Computed properties of Hf4CAs4 (I4/mmm)

This crystal was derived from Hf4CP4 (I4/mmm; itself a randomly generated crystal) by replacing P by As.

Quantum ESPRESSO relaxed the cell in PBEsol, with GBRV 1.5 ultrasoft PBEsol pseudopotentials, cutoffs of 45 Ry for the orbitals and 360 Ry for the density, and Gaussian smearing of 0.1 eV. That geometry also served for SCAN (VASP). A copy was also relaxed with the machine-learned potential PET-OMat-S.

Computing times, on virtual CPUs of a shared server
Method | k-points | One run
PBEsol (Quantum ESPRESSO) | 7×7×7 | 2.2 min on 8 CPUs
SCAN (VASP) | 7×7×7 | not given
PET-OMat-S | n/a | under 1 s on 1 CPU
One run is the wall time to compute the 9-atom cell from scratch, at fixed geometry with those k-points, plus any analysis of its bands, orbitals and charges, which differs between methods.

The density of states is a broadened average over interpolated bands, and can be 20% or more from the value at the Fermi level itself. The orbitals' densities at the program's own Fermi level add up to more than the PBEsol density of states. Two such values in three are over 10% too low, and some by half. The formation energy's elemental references include diamond-cubic C.

The crystal is tetragonal (I4/mmm). Its primitive cell in POSCAR format:
Hf4CAs4
1.0
0 -4.5858 0
-4.5858 0 0
2.2929 -2.2929 -10.7985
C As Hf
1 4 4
Direct
0.5 0.5 0
0.9244 0.0756 0.1512
0.0756 0.9244 0.8488
0.75 0.75 0.5
0.25 0.25 0.5
0 0.5 0
0.5 0 0
0.8047 0.1953 0.3905
0.1953 0.8047 0.6095

At 0 K, PET-OMat-S finds no imaginary vibration in a supercell of 36 atoms.

Property | PBEsol | PET-OMat-S | SCAN
Formation energy (eV/atom) | −0.294 | −0.374 | n/a
Volume per atom (Å³) | 25.23 | 25.88 | n/a
Bulk modulus (GPa) | n/a | 85 | n/a
Density of states at E_F (states/eV per atom) | 0.21 | n/a | 0.11

It has no band gap in PBEsol.